Relaxed structures: LaNi on amorphous HfO2

The learned potential PET-MAD made the oxide and the electrode by melting and quenching. DFT then relaxed the atoms toward forces of 0.1 eV/Å.

A periodic stack of oxide and electrode (Hf42La26Ni25O84), relaxed in r2SCAN:
177
Lattice="10.5 0 0 0 10.5 0 0 0 25.4411" pbc="T T T"
O 6.801 1.002 0.032
O 1.235 6.262 0.022
Hf 8.144 5.593 0.12
O 9.609 0.273 0.189
O 3.772 3.665 0.221
Hf 2.936 1.767 0.337
Hf 6.299 2.946 0.696
O 8.239 3.537 0.705
O 4.198 8.583 0.91
Hf 5.414 10.245 0.914
O 1.615 8.555 1.169
O 6.999 8.988 1.229
O 3.359 6.191 1.329
O 9.668 5.538 1.377
Hf 5.315 6.742 1.366
O 4.768 1.741 1.597
Hf 10.311 3.605 1.645
O 2.369 0.341 1.718
O 9.65 8.182 1.668
O 1.873 2.848 1.787
Hf 0.072 10.018 1.816
Hf 0.685 6.802 1.91
O 7.287 6.352 2.086
O 5.373 4.561 2.25
Hf 3.198 4.422 2.313
O 10.313 1.629 2.481
O 6.94 2.386 2.742
O 1.097 4.903 2.767
Hf 7.974 8.295 2.949
O 5.199 10.149 2.904
O 8.762 10.18 2.907
Hf 3.217 9.045 2.982
O 4.952 7.569 3.192
O 9.044 3.76 3.446
Hf 1.832 1.517 3.47
Hf 6.954 4.547 3.538
O 1.863 7.46 3.47
Hf 5.21 1.579 3.7
O 3.487 2.799 3.748
O 1.015 9.952 3.686
Hf 8.626 1.569 3.876
O 3.472 5.286 4.066
O 3.363 0.36 4.226
O 9.456 7.618 4.303
O 5.708 3.543 4.831
O 6.827 6.073 4.786
O 7.152 8.644 4.775
O 6.846 1.082 4.923
O 0.83 2.29 4.939
Hf 10.351 4.057 5.107
O 3.433 8.515 5.108
Hf 2.403 6.614 5.238
Hf 5.364 7.722 5.346
O 9.312 0.263 5.372
Hf 0.093 9.085 5.41
Hf 3.836 3.95 5.66
O 1.712 4.749 5.913
Hf 8.256 6.988 6.041
O 9.126 5.214 6.121
O 3.701 1.958 6.347
O 4.165 6.195 6.254
O 0.887 7.401 6.318
Hf 7.435 10.21 6.335
Hf 3.461 10.438 6.302
O 5.363 9.674 6.399
O 1.477 10.076 6.568
O 8.998 8.754 6.811
La 7.29 3.279 7.024
O 6.529 7.378 7.032
La 10.437 1.47 7.305
La 0.413 5.516 8.07
Ni 7.821 1.005 8.524
La 5.199 5.891 8.501
La 3.637 2.435 8.876
La 1.927 8.915 9.144
Ni 9.034 3.193 9.289
La 5.385 9.882 9.289
La 8.873 8.991 9.36
Ni 6.338 3.004 9.67
Ni 10.27 0.85 10.091
Ni 2.498 5.541 10.114
Ni 0.511 7.088 10.445
Ni 2.071 0.541 10.665
Ni 4.396 6.93 10.658
La 0.677 3.408 10.825
Ni 4.318 4.013 10.783
La 8.405 5.791 10.954
Ni 6.606 7.746 11.051
Ni 5.176 1.541 11.341
La 7.826 1.989 11.45
Ni 6.677 10.031 11.623
La 4.016 9.024 12.314
La 10.367 9.648 12.566
La 3.077 1.93 12.76
La 1.605 6.076 12.803
La 5.325 5.013 12.871
Ni 9.024 5.566 13.799
La 7.23 7.948 13.855
La 9.718 2.758 14.301
Ni 2.046 3.896 14.357
La 6.299 1.275 14.48
Ni 10.238 7.621 14.505
Ni 7.269 4.167 14.59
Ni 3.308 5.854 14.872
Ni 4.621 7.822 14.889
Ni 4.234 10.216 14.921
Ni 4.382 3.634 14.967
Ni 10.259 10.035 15.265
La 2.25 8.711 15.702
Ni 8.538 8.394 15.966
Ni 7.982 5.975 16.122
Ni 8.249 0.428 16.161
La 2.607 1.828 16.243
La 0.12 5.653 16.297
La 5.426 5.346 16.639
Ni 10.464 1.67 16.823
La 5.958 9.443 17.108
La 8.167 2.879 17.795
La 9.633 9.553 18.072
O 10.085 6.939 18.55
O 2.8 1.491 18.675
O 6.664 4.661 18.727
Hf 7.947 6.47 18.715
O 7.51 8.474 18.828
Hf 0.924 2.278 19.19
O 5.174 10.061 19.406
O 1.333 4.235 19.469
O 9.539 2.06 19.852
Hf 0.49 6.074 20.122
Hf 4.027 1.067 20.157
O 6.338 6.732 20.172
O 4.414 3.256 20.256
O 8.962 5.544 20.376
Hf 6.557 8.993 20.508
Hf 5.987 4.725 20.647
O 2.541 6.226 20.553
O 8.666 10.024 20.563
O 2.708 9.85 20.908
O 2.046 2.105 21.108
O 7.369 3.301 21.14
Hf 2.758 4.114 21.198
O 0.55 7.866 21.231
Hf 8.353 1.42 21.364
O 6.453 0.581 21.461
Hf 2.832 7.905 21.705
O 4.873 8.2 21.816
O 0.443 4.902 21.918
O 4.455 5.066 22.018
Hf 8.753 4.6 22.139
O 7.699 8.252 22.123
Hf 9.659 9.022 22.096
O 4.125 1.168 22.282
O 0.163 0.337 22.408
Hf 2.276 0.426 22.592
O 6.919 5.486 22.585
O 9.312 2.744 22.718
Hf 6.198 7.365 23.172
O 8.26 0.469 23.341
O 2.62 3.92 23.289
O 2.252 6.611 23.258
Hf 5.814 0.87 23.425
O 2.543 9.083 23.491
Hf 0.963 5.025 23.882
O 9.366 5.37 23.937
O 5.767 2.876 23.982
Hf 4.586 4.558 23.987
O 9.663 8.616 23.993
Hf 10.087 1.511 24.107
O 6.14 9.406 24.088
O 1.593 1.238 24.364
O 4.624 6.714 24.491
O 4.215 0.563 24.8
O 7.437 7.329 24.81
Hf 8.091 9.423 24.89
Hf 2.721 7.656 25.016
O 0.261 3.333 25.076
O 6.174 4.974 25.387

A periodic stack of oxide and electrode (Hf42La26Ni25O84), relaxed in r2SCAN:
177
Lattice="10.5 0 0 0 10.5 0 0 0 26.1407" pbc="T T T"
O 2.688 4.562 0.116
O 4.311 9.549 0.12
O 5.269 4.088 0.246
Hf 0.661 4.161 0.235
O 9.216 7.781 0.239
O 7.048 9.244 0.28
O 9.236 0.422 0.467
Hf 0.97 0.557 0.582
Hf 4.191 5.935 0.701
Hf 7.599 4.156 0.857
Hf 0.68 7.374 0.976
O 2.746 7.473 0.993
Hf 7.288 7.379 1.12
Hf 3.578 2.939 1.24
O 5.225 1.427 1.253
O 9.429 3.45 1.65
O 0.457 5.589 1.856
O 1.584 3.179 1.96
O 2.237 10.162 2.025
Hf 3.86 9.002 2.092
O 5.234 7.388 2.182
Hf 8.89 1.462 2.251
O 4.003 4.798 2.358
O 0.249 0.828 2.513
O 7.179 2.805 2.501
O 7.067 5.433 2.503
O 0.123 8.296 2.697
O 7.883 7.832 3.139
O 7.554 0.33 3.228
O 3.823 2.383 3.21
Hf 5.712 1.528 3.272
O 4.795 10.206 3.354
Hf 0.477 3.908 3.51
Hf 1.112 9.858 3.779
O 3.006 8.44 3.934
O 9.319 2.615 4.018
Hf 6.156 6.851 3.999
Hf 7.729 4.042 4.231
O 9.533 5.23 4.207
Hf 9.579 7.232 4.153
Hf 3.807 4.197 4.256
O 1.957 5.136 4.429
O 5.779 3.339 4.561
O 9.866 10.432 4.8
O 4.426 6.068 4.912
Hf 7.702 9.821 5.041
O 2.371 0.188 5.142
O 0.769 7.976 5.133
O 6.022 8.534 5.114
O 0.973 2.706 5.207
O 6.019 0.717 5.302
O 7.116 5.683 5.304
Hf 2.515 6.962 5.399
Hf 4.272 9.835 5.397
O 8.686 8.121 5.659
Hf 9.634 1.777 5.978
O 7.882 2.994 6.039
O 3.712 3.21 6.039
Hf 5.557 2.397 6.543
O 3.655 8.283 6.531
Hf 2.287 1.828 6.551
O 8.313 0.219 6.756
O 4.109 0.767 6.953
O 0.553 0.944 7.228
La 10.325 8.989 7.259
La 5.453 6.354 7.398
La 8.221 4.483 7.969
Ni 3.284 3.341 8.699
Ni 5.873 3.323 8.809
La 3.25 8.302 9.045
La 7.592 0.194 9.086
La 1.307 5.297 9.087
Ni 4.908 5.334 9.51
La 4.234 1.091 9.631
La 0.534 1.794 9.656
Ni 9.471 7.733 9.678
Ni 0.603 9.613 9.94
Ni 9.599 5.485 10.621
Ni 3.36 6.514 10.845
La 7.06 7.144 10.857
Ni 8.955 9.772 11.03
Ni 2.519 10.432 11.199
La 7.405 3.248 11.27
La 3.737 3.937 11.631
Ni 0.145 3.677 11.762
Ni 1.438 5.642 12.056
La 0.774 8.228 12.117
Ni 1.932 2.031 12.39
Ni 4.222 1.136 12.506
La 6.546 10.113 13.034
La 10.081 1.186 13.146
Ni 5.612 2.91 13.456
La 9.133 5.548 13.506
La 4.057 7.267 13.476
Ni 6.42 5.197 13.61
Ni 8.975 8.829 13.567
Ni 2.354 10.496 13.638
Ni 6.974 7.588 14.113
La 1.818 4.062 14.61
Ni 0.456 9.459 14.786
Ni 4.675 4.434 15.119
La 4.239 0.998 15.219
La 7.428 2.846 15.292
Ni 2.863 9.016 15.489
Ni 5.329 8.67 15.672
Ni 10.006 3.628 15.827
Ni 3.684 6.603 16.046
La 6.518 6.233 16.404
La 0.799 7.234 16.364
La 0.893 0.935 16.526
La 8.107 9.524 16.559
Ni 0.438 5.016 17.623
La 3.387 4.24 17.91
La 3.833 8.484 18.246
La 9.367 3.32 18.802
O 1.493 8.017 18.82
O 1.106 0.561 18.945
O 8.54 9.837 18.963
Hf 0.058 9.372 19.428
O 3.667 2.39 19.598
O 3.163 5.867 19.735
Hf 1.141 6.293 19.83
O 7.396 2.049 20.198
O 0.75 3.028 20.311
Hf 2.063 1.521 20.517
O 5.816 4.353 20.587
O 10.112 7.62 20.621
Hf 7.873 0.113 20.651
Hf 4.93 6.232 20.656
O 4.469 8.26 20.68
Hf 5.383 2.272 20.793
O 9.058 4.411 20.805
O 5.681 0.227 20.873
O 2.194 9.966 21.188
O 9.925 10.371 21.218
O 1.314 5.427 21.784
O 6.784 6.451 21.814
O 7.523 9.07 21.796
Hf 4.182 9.789 21.92
O 3.735 1.49 22.008
Hf 7.462 4.398 22.027
Hf 8.632 7.508 22.036
Hf 0.126 3.739 22.127
O 1.212 1.838 22.466
O 4.189 6.078 22.509
O 6.247 2.793 22.589
Hf 0.745 9.738 22.794
O 8.929 2.919 22.991
O 9.094 5.624 22.95
O 1.928 7.852 23.355
Hf 2.388 5.671 23.527
O 9.826 8.358 23.477
O 4.769 8.785 23.602
O 3.732 3.803 23.791
O 2.512 10.361 23.818
Hf 2.693 2.029 23.889
Hf 5.681 6.884 23.877
O 1.214 3.969 23.964
O 6.637 4.993 23.972
O 10.088 0.27 24.144
O 7.619 7.622 24.178
O 7.496 0.36 24.43
Hf 5.563 3.309 24.426
O 4.744 1.434 24.538
Hf 8.963 1.967 24.722
Hf 9.045 6.154 24.893
O 3.693 6.656 24.87
Hf 2.972 8.65 24.918
Hf 8.717 9.389 25.016
O 0.567 6.133 25.39
O 9.087 4.226 25.458
O 0.227 2.252 25.732
O 7.181 2.483 25.704
Hf 5.863 0.35 25.807
O 5.853 6.737 25.95
O 1.137 9.178 25.912
O 2.608 1.675 26.032

A periodic stack of oxide and electrode (Hf42La26Ni25O84), relaxed in r2SCAN:
177
Lattice="10.5 0 0 0 10.5 0 0 0 25.2568" pbc="T T T"
Hf 8.217 4.057 0.247
Hf 8.5 9.048 0.231
Hf 5.985 1.468 0.278
O 1.51 4.863 0.296
O 1.772 0.096 0.408
Hf 5.537 6.375 0.541
O 2.346 7.431 0.698
O 10.071 7.639 0.683
O 6.972 8.006 0.995
O 4.56 0.062 1.052
O 7.239 0.051 1.083
O 4.932 2.909 1.199
O 2.406 2.497 1.346
O 7.565 2.528 1.412
O 3.93 5.202 1.526
O 6.929 5.227 1.539
O 10.348 1.739 1.611
Hf 0.702 3.635 1.751
O 9.415 4.568 1.831
O 4.74 7.639 1.917
O 9.214 9.592 2.166
Hf 5.877 9.334 2.31
Hf 2.691 0.389 2.358
Hf 8.579 1.071 2.542
Hf 2.827 7.803 2.621
Hf 10.116 7.853 2.816
Hf 4.172 3.738 2.908
O 1.163 6.545 3.092
O 1.324 9.223 3.07
O 6.767 0.48 3.439
O 1.873 3.985 3.359
Hf 7.845 4.799 3.354
O 3.933 9.562 3.493
O 3.839 1.88 3.613
O 8.76 6.575 3.593
O 5.833 4.405 3.822
O 8.77 3.049 3.988
O 1.52 1.053 4.104
O 6.201 8.585 4.21
O 9.234 0.471 4.495
O 3.36 6.927 4.503
Hf 1.83 5.507 4.758
O 10.075 8.359 4.821
O 3.613 4.228 5.053
Hf 0.776 9.92 5.057
Hf 2.626 2.369 5.212
Hf 7.322 10.172 5.2
Hf 4.367 8.601 5.287
O 7.43 5.483 5.414
Hf 9.685 2.266 5.641
Hf 5.425 5.137 5.738
O 0.914 3.368 5.776
O 0.186 5.954 5.783
Hf 8.89 6.917 5.846
O 2.509 9.335 5.947
O 8 8.678 6.345
O 5.504 10.078 6.307
O 7.551 1.329 6.425
O 0.291 0.699 6.601
O 5.088 7.027 6.553
O 3.554 1.647 6.8
O 5.679 3.635 6.974
Hf 5.589 1.493 7.232
La 0.532 5.01 7.939
La 6.506 8.273 8.181
La 2.301 10.36 8.212
La 9.138 0.639 8.526
La 7.58 3.991 8.504
Ni 8.521 6.371 8.622
Ni 9.906 8.159 8.806
La 3.82 6.482 8.94
Ni 6.322 1.529 9.607
Ni 1.438 7.282 9.633
Ni 4.874 10.269 9.716
La 4.012 2.907 10.194
Ni 3.049 8.95 10.291
Ni 0.562 9.313 10.432
Ni 6.915 6.403 10.523
Ni 2.225 5.293 10.835
Ni 5.196 8.069 10.938
Ni 10.092 0.863 11.039
Ni 8.067 2.046 11.019
La 7.651 9.472 10.966
La 0.401 3.443 11.327
La 9.835 6.82 11.355
Ni 4.84 5.606 11.502
La 2.091 0.369 12.3
La 6.87 3.929 12.254
Ni 3.308 3.828 12.414
La 2.819 7.414 12.573
Ni 9.977 9.45 12.586
La 5.323 0.262 12.886
Ni 1.624 5.311 13.602
La 6.63 7.299 13.636
Ni 1.525 2.785 13.675
La 9.02 1.331 13.833
Ni 4.115 2.222 13.989
Ni 7.853 9.428 14.027
La 4.625 4.815 14.669
Ni 3.978 8.686 14.72
La 9.883 4.605 14.804
La 10.264 8.271 14.916
Ni 6.215 2.098 15.313
Ni 7.401 4.062 15.445
La 1.988 0.702 15.599
Ni 2.389 3.953 15.552
Ni 4.029 2.159 16.429
La 2.381 7.081 16.361
Ni 4.926 7.296 16.505
La 5.587 10.197 16.507
La 7.537 6.649 17.21
La 8.536 1.614 17.535
O 1.407 0.938 17.918
La 1.11 3.729 17.911
La 5.173 3.916 17.997
Hf 0.716 9.489 18.514
O 2.27 8.189 18.598
O 7.157 10.477 18.692
O 9.595 8.101 18.815
Hf 3.204 1.305 18.925
O 4.465 10.116 18.877
O 6.998 2.627 19.087
Hf 4.215 8.143 19.075
O 9.67 0.131 19.213
O 3.061 3.38 19.298
O 7.452 5.229 19.285
O 6.396 8.003 19.375
O 9.742 2.744 19.496
O 1.294 5.433 19.618
Hf 5.951 1.071 19.951
Hf 8.205 9.28 20.019
O 4.344 6.012 20.111
Hf 10.264 6.623 20.141
O 1.658 0.021 20.25
Hf 8.16 3.611 20.509
Hf 6.298 6.387 20.52
Hf 0.054 1.282 20.826
O 4.077 1.212 20.889
Hf 2.767 4.728 20.859
O 8.406 7.342 20.978
O 0.774 7.981 21.063
O 3.868 8.591 21.262
O 1.486 2.904 21.387
O 9.575 5.062 21.408
O 6.641 10.03 21.366
O 6.811 2.226 21.559
O 9.129 10.42 21.552
O 6.968 4.833 21.78
Hf 2.053 9.252 21.94
O 4.122 3.681 21.973
O 9.368 2.485 22.146
O 6.224 7.266 22.334
Hf 3.119 1.783 22.554
O 1.731 5.35 22.588
O 1.161 0.6 22.714
Hf 5.317 9.05 22.744
Hf 7.853 0.894 22.794
Hf 0.288 3.984 22.922
Hf 8.224 6.452 22.883
Hf 5.782 3.884 23.146
O 3.578 10.263 23.251
O 8.481 8.161 23.719
O 1.693 8.292 23.701
O 6.354 0.056 23.867
O 4.509 2.308 24.04
O 1.863 2.767 23.952
O 9.799 5.605 23.955
O 7.15 2.666 24.152
O 4.638 5.054 24.336
O 7.12 5.357 24.276
O 9.207 0.325 24.409
O 4.807 8.053 24.455
O 9.981 3.151 24.739
Hf 0.923 6.714 24.73
Hf 0.448 1.265 24.76
Hf 3.335 3.741 25.249
Hf 3.165 9.124 25.161
